Relaxed structures from a DFT study of La in place of Hf paired with a vacancy of O at the 180° domain wall on (010) in polar orthorhombic (Pca21) Hf0.5Zr0.5O2

They can include metastable forms and reference structures, such as a clean host or a free molecule. Learned potentials proposed many of the starting structures, and made any amorphous part.

The defect with the wall at one place (Hf35LaO143Zr36, charge +1), relaxed in r2SCAN+rVV10:
215
Lattice="5.0629 5.2509 0 -5.0629 5.2509 0 -0.0001 0.0004 45.5355" pbc="T T T"
O 1.243 3.777 -0.004
O -1.266 4.092 0.031
O 3.797 4.092 0.031
O -3.814 6.32 0.035
O 1.249 6.32 0.035
O 1.243 9.028 -0.004
Hf 0.041 2.557 1.219
Zr -2.446 5.348 1.244
Zr 2.617 5.348 1.244
Hf 0.041 7.808 1.219
O 1.775 1.963 2.243
O 1.775 7.214 2.243
O -0.754 0.814 2.284
O -0.754 6.065 2.284
O -0.826 3.474 2.807
O -0.826 8.724 2.807
O -3.36 4.552 2.856
O 1.703 4.552 2.856
Zr -2.545 2.805 3.885
Zr 2.518 2.805 3.885
Hf -0.015 5.139 3.905
Hf -0.015 10.39 3.906
O -1.256 1.462 4.899
O -3.803 6.489 4.896
O 1.26 6.489 4.896
O -1.256 6.713 4.899
O 1.266 3.871 5.259
O -1.249 4.078 5.258
O 3.814 4.078 5.258
O 1.267 9.122 5.259
Hf 0.004 2.504 6.24
Zr -2.526 5.446 6.245
Zr 2.537 5.445 6.245
Hf 0.004 7.754 6.24
O 1.816 1.982 7.237
O 1.816 7.233 7.237
O -0.706 0.768 7.264
O -0.706 6.019 7.264
O -0.691 3.39 7.929
O -0.691 8.641 7.928
O -3.234 4.611 7.954
O 1.829 4.611 7.954
Zr -2.51 2.822 8.915
Zr 2.552 2.822 8.915
Hf 0.019 5.132 8.924
Hf 0.019 10.383 8.924
O -1.24 1.459 9.939
O -3.788 6.499 9.936
O 1.275 6.498 9.937
O -1.239 6.71 9.939
O 1.29 3.861 10.294
O -1.227 4.1 10.29
O 3.836 4.1 10.29
O 1.29 9.112 10.293
Hf 0.007 2.521 11.262
Zr -2.523 5.436 11.279
Zr 2.54 5.436 11.28
Hf 0.007 7.772 11.262
O -0.841 0.886 12.412
O 1.692 1.908 12.357
O -0.841 6.137 12.412
O 1.692 7.159 12.358
O -0.713 3.465 12.892
O -3.249 4.58 12.934
O 1.814 4.58 12.935
O -0.714 8.716 12.893
Zr -2.385 2.728 13.91
Hf -4.961 5.201 13.94
Hf 0.102 5.202 13.939
Zr -2.386 7.979 13.912
O -1.241 1.487 15.184
O 1.334 3.706 15.156
O -1.182 4.192 15.185
O 3.879 4.192 15.185
O -3.793 6.411 15.204
O 1.27 6.411 15.204
O -1.241 6.739 15.185
O 1.334 8.957 15.152
Hf 0.006 7.962 16.348
Hf 0.003 2.711 16.351
Zr -2.561 5.167 16.368
Zr 2.501 5.168 16.366
O -1.734 3.308 17.397
O -4.267 4.467 17.434
O 0.8 4.463 17.441
O -1.722 8.567 17.404
O 0.834 1.82 17.984
O -1.691 5.96 18.028
O 3.369 5.958 18.03
O 0.837 7.073 17.98
Hf 0.043 0.131 19.033
Hf 0.052 5.39 19.037
Zr -2.483 7.722 19.014
Zr 2.578 7.718 19.019
O -1.209 4.032 20.044
O 1.313 3.817 20.064
O 3.841 4.036 20.072
O 1.304 9.071 20.054
O -1.243 1.4 20.435
O 1.279 6.443 20.417
O -3.79 6.452 20.412
O -1.245 6.665 20.432
Hf 0.047 2.764 21.359
Zr -2.507 5.093 21.364
Zr 2.567 5.087 21.391
Hf 0.034 8.037 21.386
O -1.762 3.306 22.359
O -4.34 4.541 22.399
O 0.736 4.495 22.411
O -1.751 8.566 22.471
O 0.7 1.884 23.107
O -1.812 5.917 23.119
O 0.746 7.13 23.055
O 3.254 5.873 23.166
Hf -0.011 5.403 24.015
Zr 2.613 7.729 24.011
Hf 0.027 0.148 24.099
Zr -2.537 7.695 24.104
O 1.308 9.085 24.929
O 1.281 3.865 25.075
O -1.234 4.039 25.073
O 3.803 3.983 25.391
O -3.782 6.455 25.446
O 1.276 6.513 25.374
O -1.249 1.422 25.476
O -1.238 6.684 25.5
Hf 0.186 7.996 26.314
Hf 0.012 2.814 26.448
Zr 2.427 5.223 26.371
Zr -2.477 5.087 26.461
O -4.28 4.471 27.228
O 0.632 4.622 27.39
O -1.813 3.261 27.473
O 0.912 2.068 28.059
O 2.969 5.804 28.166
O -1.868 6.003 28.203
O 0.542 7.256 28.169
La 0.015 0.06 29.148
Hf -0.043 5.369 29.199
Zr 2.475 7.669 29.234
Zr -2.615 7.588 29.463
O 1.152 3.822 30.184
O 3.667 3.832 30.232
O -1.325 3.988 30.158
O 1.284 8.923 30.349
O 1.201 6.386 30.521
O 3.694 6.657 30.636
O -1.263 6.498 30.658
O -3.768 6.555 30.754
Hf -0.07 2.769 31.624
Zr 2.462 5.046 31.61
Hf -0.054 7.951 31.637
Zr -2.551 4.989 31.662
O -1.86 3.267 32.606
O 0.632 4.512 32.58
O -1.892 8.493 32.579
O 0.611 9.755 32.574
O 0.612 1.887 33.317
O -1.873 5.879 33.335
O 3.182 5.873 33.306
O 0.681 7.093 33.28
Hf -0.04 0.122 34.301
Hf -0.035 5.367 34.326
Zr -2.578 7.669 34.311
Zr 2.506 7.653 34.33
O 1.214 9.052 35.247
O 1.211 3.811 35.26
O -1.3 3.977 35.266
O 3.759 3.98 35.257
O -1.289 1.344 35.664
O -3.837 6.429 35.658
O 1.228 6.432 35.658
O -1.285 6.604 35.658
Hf -0.03 2.745 36.645
Hf -0.031 8 36.64
Zr -2.566 5.043 36.65
Zr 2.502 5.037 36.655
O -1.861 3.247 37.601
O 0.662 4.486 37.63
O -1.86 8.499 37.602
O 0.661 9.74 37.626
O 0.668 1.86 38.315
O -1.854 5.878 38.339
O 3.21 5.877 38.342
O 0.667 7.111 38.311
Hf -0.026 0.116 39.331
Hf -0.027 5.368 39.329
Zr -2.559 7.672 39.327
Zr 2.503 7.673 39.325
O 1.227 3.793 40.305
O -1.289 3.995 40.304
O 3.774 3.994 40.304
O 1.226 9.044 40.305
O -1.279 1.377 40.673
O -3.826 6.409 40.669
O 1.236 6.409 40.668
O -1.28 6.628 40.672
Hf -0.006 2.731 41.664
Zr -2.539 5.063 41.684
Zr 2.524 5.064 41.684
Hf -0.006 7.981 41.664
O -1.728 3.313 42.706
O -1.728 8.564 42.706
O 0.8 4.4 42.755
O 0.801 9.65 42.755
O 0.733 1.807 43.283
O -1.795 5.904 43.324
O 3.267 5.904 43.324
O 0.734 7.058 43.283
Zr 2.428 2.522 44.327
Zr 2.428 7.772 44.327
Hf -0.06 0.062 44.35
Hf -0.06 5.313 44.351
O -1.265 1.549 45.531
O -1.265 6.8 45.53

The defect with the wall at one place (Hf35LaO143Zr36, charge +1), relaxed in r2SCAN+rVV10:
215
Lattice="5.0629 5.2509 0 -5.0629 5.2509 0 -0.0001 0.0004 45.5355" pbc="T T T"
O -1.274 4.103 0.015
O 3.79 4.102 0.015
Hf -0.002 2.555 1.158
Zr -2.494 5.354 1.176
Zr 2.569 5.354 1.176
Hf -0.001 7.806 1.156
O 1.742 1.969 2.202
O -0.789 6.056 2.243
O 4.279 6.053 2.239
O 1.74 7.218 2.203
O -0.822 3.451 2.792
O -3.358 4.568 2.837
O 1.708 4.571 2.841
O -0.822 8.703 2.793
Zr -2.569 2.805 3.826
Zr 2.499 2.804 3.824
Hf -0.036 5.139 3.849
Hf -0.039 10.382 3.845
O -1.289 1.446 4.853
O -3.831 6.494 4.855
O 1.226 6.498 4.865
O -1.285 6.711 4.865
O 1.256 3.872 5.233
O -1.262 4.069 5.229
O 3.804 4.067 5.242
O 1.252 9.124 5.231
Hf -0.011 2.482 6.163
Zr -2.547 5.442 6.18
Zr 2.52 5.443 6.186
Hf -0.017 7.755 6.196
O -0.675 0.733 7.197
O 1.816 1.991 7.201
O -0.69 6 7.198
O 1.822 7.242 7.184
O -0.689 3.368 7.887
O -3.231 4.645 7.929
O 1.847 4.617 7.94
O -0.686 8.615 7.969
Zr -2.514 2.842 8.841
Hf -0.016 5.075 8.841
Zr 2.514 2.817 8.876
Hf -0.01 10.38 8.901
O -1.299 1.4 9.788
O 1.226 6.519 9.828
O -1.279 6.616 9.819
O -3.826 6.524 9.921
O 1.289 9.13 10.249
O 1.276 3.886 10.27
O -1.236 4.057 10.294
O 3.842 3.986 10.447
Hf 0.059 7.637 11.032
Hf -0.028 2.513 11.226
Zr -2.533 5.467 11.257
Zr 2.481 5.456 11.253
O 4.16 6.148 12.13
O -0.779 6.216 12.319
O 1.651 7.178 12.296
O 1.676 1.869 12.372
O -3.101 4.472 12.896
O -0.59 3.412 12.982
O 2.042 4.522 13.02
La -0.049 10.43 13.922
Zr -2.522 2.802 14.005
Hf -0.048 5.162 14.01
Zr 2.318 2.744 14.148
O -1.269 6.705 14.912
O 1.247 6.457 14.983
O -1.333 1.557 15.133
O -3.805 6.542 15.152
O -1.297 4.138 15.327
O 1.142 3.9 15.392
O 3.675 3.912 15.39
O 1.29 9.026 15.404
Zr 2.485 5.436 16.419
Hf -0.047 7.732 16.387
Hf -0.06 2.52 16.471
Zr -2.557 5.402 16.452
O 1.757 1.971 17.418
O -0.756 5.992 17.366
O 4.311 5.978 17.393
O 1.746 7.189 17.395
O -0.834 3.409 18.068
O -3.329 4.583 18.099
O 1.721 4.578 18.079
O -0.763 8.62 18.066
Zr -2.628 2.801 19.112
Zr 2.467 2.812 19.108
Hf -0.074 5.119 19.113
Hf -0.076 10.357 19.11
O -1.32 1.432 20.049
O -1.314 6.676 20.05
O -3.867 6.489 20.063
O 1.195 6.489 20.066
O 1.177 3.878 20.439
O -1.336 4.052 20.448
O 3.73 4.054 20.45
O 1.178 9.121 20.452
Hf -0.072 2.485 21.437
Hf -0.074 7.733 21.447
Zr -2.603 5.437 21.45
Zr 2.463 5.439 21.454
O 1.759 1.985 22.398
O -0.768 5.995 22.429
O 4.296 5.996 22.427
O 1.755 7.232 22.402
O -0.77 3.374 23.107
O -3.315 4.601 23.134
O 1.748 4.6 23.134
O -0.772 8.627 23.109
Zr -2.599 2.809 24.125
Zr 2.462 2.808 24.125
Hf -0.07 5.115 24.131
Hf -0.07 10.368 24.131
O -1.317 1.441 25.104
O -3.866 6.488 25.102
O 1.197 6.487 25.102
O -1.318 6.692 25.104
O 1.186 3.856 25.469
O -1.33 4.074 25.467
O 3.733 4.074 25.467
O 1.186 9.108 25.469
Hf -0.082 2.503 26.467
Zr -2.612 5.423 26.484
Zr 2.451 5.423 26.484
Hf -0.082 7.754 26.466
O 1.646 1.924 27.504
O 1.646 7.175 27.504
O -0.883 6.083 27.553
O 4.18 6.083 27.553
O -0.814 3.429 28.084
O -3.349 4.581 28.123
O 1.713 4.581 28.122
O -0.814 8.679 28.084
Zr -2.509 2.716 29.13
Zr 2.554 2.716 29.13
Hf -0.018 5.177 29.152
Hf -0.018 10.428 29.152
O -1.314 1.465 30.333
O 1.188 3.693 30.333
O -1.314 6.716 30.333
O 1.188 8.944 30.333
O -1.327 4.172 30.37
O 3.736 4.172 30.37
O -3.867 6.399 30.36
O 1.196 6.399 30.36
Hf -0.112 2.684 31.559
Zr -2.686 5.149 31.585
Zr 2.377 5.149 31.585
Hf -0.112 7.935 31.559
O -1.839 3.287 32.581
O 0.689 4.428 32.622
O -1.839 8.538 32.581
O 0.689 9.679 32.622
O 0.776 1.768 33.137
O 0.776 7.019 33.137
O -1.755 5.948 33.188
O 3.308 5.948 33.188
Hf -0.039 0.108 34.244
Hf -0.039 5.359 34.244
Zr -2.572 7.692 34.225
Zr 2.491 7.692 34.225
O 1.204 3.785 35.235
O -1.312 4.011 35.233
O 3.751 4.011 35.233
O 1.204 9.036 35.235
O -1.315 1.378 35.594
O -3.863 6.42 35.593
O 1.2 6.42 35.593
O -1.315 6.629 35.594
Hf -0.05 2.745 36.581
Zr -2.583 5.056 36.587
Zr 2.48 5.056 36.587
Hf -0.05 7.996 36.581
O -1.858 3.269 37.574
O 0.663 4.482 37.601
O -1.858 8.52 37.574
O 0.663 9.733 37.601
O 0.658 1.862 38.265
O -1.863 5.891 38.291
O 3.2 5.89 38.291
O 0.658 7.113 38.265
Hf -0.05 0.121 39.265
Hf -0.05 5.372 39.264
Zr -2.583 7.68 39.258
Zr 2.48 7.68 39.258
O 1.212 3.795 40.276
O -1.304 4.005 40.274
O 3.759 4.005 40.274
O 1.212 9.046 40.276
O -1.314 1.392 40.631
O -3.861 6.404 40.627
O 1.202 6.404 40.627
O -1.315 6.643 40.631
Hf -0.029 2.732 41.602
Zr -2.562 5.07 41.623
Zr 2.501 5.07 41.623
Hf -0.029 7.983 41.602
O -1.715 3.342 42.691
O 0.817 4.372 42.747
O -1.715 8.593 42.691
O 0.816 9.623 42.747
O 0.704 1.793 43.231
O 0.705 7.044 43.231
O -1.825 5.921 43.277
O 3.238 5.921 43.277
Zr 2.377 2.53 44.254
Hf -0.105 5.312 44.285
Hf 4.958 5.312 44.285
Zr 2.378 7.78 44.253
O -1.331 1.558 45.49
O 1.235 3.779 45.517
O -3.878 6.324 45.528
O 1.184 6.325 45.529
O -1.33 6.809 45.49
O 1.235 9.029 45.516

The defect with the wall at one place (Hf35LaO143Zr36, charge +1), relaxed in r2SCAN+rVV10:
215
Lattice="5.0629 5.2509 0 -5.0629 5.2509 0 -0.0001 0.0004 45.5355" pbc="T T T"
O -1.256 4.097 0.022
O 3.807 4.097 0.022
O -3.828 6.324 0.018
O 1.235 6.324 0.018
Hf 0.035 2.56 1.191
Zr -2.454 5.351 1.213
Zr 2.609 5.351 1.213
Hf 0.035 7.811 1.191
O 1.77 1.968 2.226
O 1.77 7.219 2.226
O -0.759 0.815 2.266
O -0.759 6.066 2.266
O -0.815 3.469 2.797
O -3.349 4.562 2.845
O 1.714 4.562 2.845
O -0.815 8.72 2.797
Zr -2.542 2.809 3.857
Zr 2.521 2.808 3.857
Hf -0.013 5.144 3.877
Hf -0.013 10.394 3.877
O -1.258 1.466 4.884
O -3.805 6.494 4.881
O 1.257 6.494 4.881
O -1.258 6.716 4.884
O 1.273 3.874 5.244
O -1.242 4.084 5.243
O 3.821 4.084 5.244
O 1.273 9.125 5.244
Hf 0.005 2.509 6.213
Zr -2.525 5.449 6.218
Zr 2.538 5.448 6.218
Hf 0.005 7.76 6.214
O 1.812 1.983 7.225
O 1.812 7.233 7.225
O -0.709 0.777 7.252
O -0.711 6.029 7.254
O -0.686 3.394 7.912
O -3.229 4.616 7.938
O 1.836 4.616 7.939
O -0.686 8.644 7.914
Zr -2.504 2.827 8.888
Zr 2.56 2.824 8.888
Hf 0.025 5.136 8.897
Hf 0.025 10.387 8.897
O -1.239 1.465 9.929
O -3.786 6.499 9.924
O 1.274 6.502 9.925
O -1.238 6.717 9.935
O 1.3 3.86 10.275
O -1.217 4.112 10.273
O 3.847 4.109 10.278
O 1.3 9.11 10.278
Hf 0.013 2.527 11.237
Hf 0.011 7.78 11.241
Zr -2.522 5.44 11.258
Zr 2.543 5.441 11.251
O -0.862 0.906 12.416
O 1.676 1.898 12.354
O -0.87 6.168 12.428
O 1.672 7.143 12.357
O -0.713 3.479 12.861
O -3.254 4.572 12.912
O 1.818 4.562 12.905
O -0.705 8.73 12.882
Zr -2.374 2.733 13.881
Hf -4.958 5.204 13.915
Hf 0.129 5.208 13.9
Zr -2.366 7.976 13.883
O 1.372 3.712 15.145
O 1.357 8.964 15.14
O -1.246 1.505 15.189
O -1.155 4.209 15.152
O 3.885 4.209 15.191
O -3.795 6.421 15.176
O 1.274 6.413 15.168
O -1.255 6.772 15.218
Hf 0.037 2.71 16.313
Zr -2.547 5.188 16.324
Zr 2.502 5.201 16.351
Hf 0.013 7.999 16.35
O -1.676 3.351 17.363
O 0.82 4.447 17.42
O -4.248 4.509 17.402
O -1.644 8.622 17.52
O 0.893 7.045 17.901
O 0.826 1.819 17.982
O -1.696 5.986 18.007
O 3.374 5.951 18.041
Zr 2.636 7.755 18.948
Hf 0.046 0.124 19.044
Hf 0.012 5.382 18.958
Zr -2.517 7.72 19.051
O 1.309 9.058 19.898
O -1.224 4.07 20.045
O 1.292 3.849 20.052
O 1.27 6.504 20.304
O -1.248 1.442 20.412
O 3.819 4.014 20.383
O -3.781 6.435 20.383
O -1.238 6.706 20.446
Zr 2.428 5.239 21.332
Hf 0.191 7.99 21.276
Hf 0.017 2.811 21.41
Zr -2.472 5.101 21.424
O -4.248 4.455 22.207
O -1.787 3.27 22.442
O 0.658 4.614 22.363
O 0.932 2.054 23.008
O 2.993 5.819 23.12
O 0.573 7.242 23.124
O -1.84 6.015 23.157
La 0.023 0.059 24.109
Hf -0.032 5.366 24.16
Zr 2.487 7.672 24.19
Zr -2.606 7.586 24.422
O 1.16 3.818 25.146
O -1.317 3.991 25.125
O 3.674 3.831 25.19
O 1.291 8.922 25.312
O 1.21 6.384 25.483
O -1.256 6.498 25.62
O 3.702 6.657 25.598
O -3.76 6.554 25.713
Hf -0.064 2.767 26.585
Zr -2.545 4.987 26.623
Zr 2.469 5.045 26.57
Hf -0.047 7.949 26.597
O 0.638 4.511 27.541
O -1.886 8.491 27.539
O 0.616 9.754 27.536
O -1.854 3.265 27.569
O 0.685 7.093 28.243
O 0.618 1.885 28.28
O -1.868 5.877 28.298
O 3.186 5.871 28.269
Hf -0.035 0.12 29.262
Hf -0.03 5.366 29.286
Zr -2.572 7.666 29.271
Zr 2.511 7.65 29.291
O 1.217 3.81 30.22
O -1.294 3.973 30.226
O 3.764 3.976 30.217
O 1.22 9.051 30.207
O -1.286 1.339 30.628
O -3.833 6.429 30.622
O 1.232 6.432 30.622
O -1.281 6.599 30.622
Hf -0.028 2.744 31.604
Zr -2.563 5.038 31.609
Zr 2.504 5.032 31.614
Hf -0.029 8 31.599
O -1.87 3.238 32.554
O 0.654 4.49 32.584
O -1.868 8.491 32.555
O 0.652 9.745 32.58
O 0.663 1.863 33.283
O -1.858 5.87 33.307
O 3.206 5.87 33.31
O 0.662 7.114 33.279
Hf -0.017 0.121 34.293
Hf -0.018 5.373 34.291
Zr -2.55 7.663 34.288
Zr 2.512 7.663 34.286
O 1.236 3.806 35.244
O -1.281 3.976 35.241
O 3.782 3.975 35.242
O 1.235 9.057 35.243
O -1.274 1.35 35.646
O -3.821 6.431 35.644
O 1.242 6.432 35.643
O -1.274 6.601 35.645
Hf -0.014 2.747 36.615
Zr -2.546 5.04 36.624
Zr 2.517 5.041 36.624
Hf -0.014 7.998 36.615
O -1.843 3.252 37.586
O 0.678 4.488 37.613
O -1.842 8.503 37.587
O 0.678 9.738 37.613
O 0.675 1.864 38.299
O -1.845 5.878 38.325
O 3.217 5.878 38.325
O 0.676 7.115 38.299
Hf -0.018 0.119 39.303
Hf -0.018 5.37 39.303
Zr -2.551 7.673 39.297
Zr 2.512 7.673 39.298
O 1.239 3.796 40.291
O -1.276 3.996 40.289
O 3.787 3.996 40.289
O 1.239 9.047 40.291
O -1.276 1.38 40.657
O -3.823 6.409 40.653
O 1.24 6.409 40.653
O -1.276 6.631 40.657
Hf 0.002 2.732 41.636
Hf 0.002 7.983 41.636
Zr -2.531 5.065 41.656
Zr 2.532 5.065 41.656
O -1.712 3.322 42.696
O 0.817 4.392 42.747
O -1.712 8.573 42.696
O 0.817 9.643 42.747
O 0.732 1.805 43.263
O -1.798 5.908 43.306
O 3.265 5.908 43.306
O 0.732 7.056 43.263
Zr 2.421 2.525 44.295
Hf -0.064 5.314 44.321
Hf 4.999 5.314 44.321
Zr 2.421 7.776 44.295
O -1.279 1.554 45.513
O 1.253 3.781 45.523
O -1.279 6.805 45.513
O 1.253 9.032 45.523

The defect with the wall at one place (Hf35LaO143Zr36, charge +1), relaxed in r2SCAN+rVV10:
215
Lattice="5.0629 5.2509 0 -5.0629 5.2509 0 -0.0001 0.0004 45.5355" pbc="T T T"
O -1.253 4.104 0.007
O 3.81 4.104 0.007
O -3.811 6.329 0.008
O 1.252 6.329 0.008
Hf 0.052 2.558 1.195
Zr -2.444 5.352 1.217
Zr 2.619 5.351 1.217
Hf 0.052 7.809 1.195
O 1.782 1.959 2.228
O 1.782 7.209 2.228
O -0.744 0.806 2.266
O -0.744 6.057 2.266
O -0.805 3.462 2.797
O -3.338 4.55 2.844
O 1.725 4.55 2.844
O -0.805 8.714 2.797
Zr -2.527 2.797 3.868
Zr 2.536 2.797 3.868
Hf 0.002 5.133 3.885
Hf 0.001 10.384 3.885
O -1.239 1.453 4.89
O -3.785 6.48 4.887
O 1.278 6.48 4.887
O -1.239 6.704 4.89
O -1.226 4.069 5.25
O 3.836 4.069 5.25
O 1.288 3.862 5.25
O 1.288 9.113 5.251
Hf 0.026 2.49 6.228
Zr -2.505 5.435 6.234
Zr 2.558 5.435 6.234
Hf 0.026 7.742 6.228
O 1.848 1.976 7.226
O 1.849 7.226 7.226
O -0.671 0.747 7.252
O -0.671 5.998 7.253
O -0.662 3.369 7.934
O -0.663 8.62 7.933
O -3.203 4.603 7.96
O 1.859 4.603 7.96
Zr -2.494 2.812 8.912
Zr 2.569 2.812 8.913
Hf 0.036 5.108 8.921
Hf 0.036 10.36 8.921
O -1.222 1.423 9.916
O -3.768 6.499 9.915
O 1.295 6.498 9.913
O -1.221 6.674 9.917
O 1.311 3.871 10.312
O -1.205 4.05 10.311
O 3.858 4.05 10.309
O 1.311 9.122 10.31
Hf 0.044 2.48 11.256
Zr -2.487 5.435 11.26
Zr 2.576 5.436 11.259
Hf 0.045 7.73 11.253
O -0.645 0.741 12.286
O 1.875 1.971 12.262
O -0.645 5.993 12.291
O 1.874 7.222 12.26
O -0.618 3.354 12.982
O -3.161 4.604 13.002
O 1.9 4.604 13.006
O -0.625 8.612 12.974
Zr -2.46 2.801 13.942
Zr 2.605 2.812 13.937
Hf 0.071 10.352 13.946
Hf 0.073 5.105 13.951
O -1.195 1.412 14.959
O -3.735 6.496 14.959
O 1.322 6.486 14.957
O -1.188 6.681 14.961
O -1.167 4.05 15.348
O 3.898 4.052 15.348
O 1.344 9.107 15.333
O 1.356 3.859 15.362
Hf 0.082 2.467 16.281
Zr -2.455 5.432 16.277
Zr 2.61 5.418 16.304
Hf 0.065 7.744 16.292
O 1.857 7.185 17.296
O -0.645 0.756 17.35
O 1.88 1.952 17.361
O -0.651 6.017 17.357
O -0.56 3.371 17.985
O -3.153 4.575 17.965
O -0.626 8.609 18.032
O 1.946 4.6 18.087
Zr -2.396 2.789 18.911
Zr 2.65 2.779 19.023
Hf -4.911 5.112 18.995
Hf 0.112 5.122 18.965
O -1.134 1.388 20.032
O -3.65 6.453 20.119
O 1.36 6.538 20.074
O -1.11 6.656 20.136
O -1.238 4.108 20.207
O 1.37 9.026 20.221
O 1.375 3.861 20.423
O -1.058 9.337 20.446
Hf 0.202 7.737 21.321
Hf 0.002 2.6 21.363
Zr 2.652 5.413 21.362
Zr -2.371 5.328 21.466
O -1.396 1.593 22.581
O -0.59 4.175 22.552
O 1.265 1.68 22.681
O -3.516 3.946 22.668
O 1.197 6.482 22.726
O -1.298 6.685 22.779
O 3.019 4.125 22.858
La 4.989 5.311 23.962
Hf -0.131 5.399 24.119
Zr 2.391 7.769 24.148
Zr -2.556 7.829 24.166
O 1.067 3.863 24.994
O -1.463 4.094 25.081
O 3.644 3.982 25.328
O 1.157 8.962 25.286
O -1.393 1.464 25.445
O 1.2 6.48 25.359
O -1.296 6.619 25.406
O 1.261 1.351 25.51
Hf -0.091 2.78 26.487
Zr -2.663 5.094 26.548
Zr 2.417 5.131 26.546
Hf -0.141 8.009 26.585
O 0.609 4.538 27.446
O -1.872 3.319 27.494
O 0.616 9.774 27.542
O 3.146 3.317 27.569
O 0.63 1.899 28.17
O 3.2 5.945 28.192
O -1.84 5.959 28.172
O 0.699 7.103 28.162
Hf -0.072 0.165 29.233
Hf -0.061 5.402 29.215
Zr -2.611 7.708 29.239
Zr 2.482 7.724 29.212
O 1.171 3.845 30.163
O -1.337 4.035 30.175
O 3.726 4.037 30.193
O 1.18 9.083 30.174
O -1.323 1.407 30.562
O -3.872 6.463 30.57
O 1.197 6.465 30.556
O -1.313 6.639 30.554
Hf -0.065 2.787 31.569
Zr -2.596 5.077 31.575
Zr 2.464 5.087 31.575
Hf -0.062 8.033 31.561
O -1.89 3.284 32.519
O 0.63 4.527 32.544
O -1.897 8.53 32.516
O 0.633 9.774 32.548
O 0.646 1.895 33.234
O 0.651 7.144 33.232
O -1.87 5.913 33.26
O 3.195 5.914 33.261
Hf -0.039 0.155 34.26
Hf -0.04 5.408 34.26
Zr -2.572 7.702 34.252
Zr 2.491 7.701 34.255
O 1.211 3.837 35.212
O -1.304 4.014 35.211
O 3.759 4.014 35.211
O 1.212 9.087 35.214
O -1.294 1.388 35.608
O -3.84 6.462 35.605
O 1.223 6.463 35.605
O -1.293 6.639 35.607
Hf -0.032 2.777 36.593
Zr -2.565 5.074 36.601
Zr 2.498 5.074 36.601
Hf -0.032 8.028 36.594
O -1.854 3.284 37.562
O 0.667 4.516 37.588
O -1.855 8.535 37.562
O 0.667 9.766 37.589
O 0.671 1.889 38.269
O -1.849 5.91 38.296
O 3.214 5.909 38.296
O 0.671 7.14 38.269
Hf -0.027 0.145 39.286
Hf -0.027 5.396 39.286
Zr -2.559 7.701 39.279
Zr 2.504 7.701 39.279
O 1.229 3.818 40.273
O -1.286 4.023 40.272
O 3.777 4.023 40.272
O 1.229 9.068 40.273
O -1.281 1.407 40.635
O -3.827 6.432 40.631
O 1.236 6.431 40.631
O -1.281 6.658 40.635
Hf -0.002 2.753 41.629
Zr -2.537 5.088 41.646
Zr 2.526 5.088 41.646
Hf -0.002 8.004 41.629
O -1.718 3.341 42.681
O -4.251 4.417 42.73
O 0.812 4.417 42.73
O -1.719 8.592 42.681
O 0.739 1.827 43.253
O -1.788 5.929 43.292
O 3.275 5.929 43.291
O 0.739 7.078 43.253
Hf -0.059 0.077 44.318
Zr 2.435 2.535 44.294
Hf -0.059 5.328 44.318
Zr 2.435 7.786 44.294
O -1.265 1.559 45.511
O 1.257 3.783 45.52
O -1.265 6.81 45.512
O 1.257 9.035 45.52
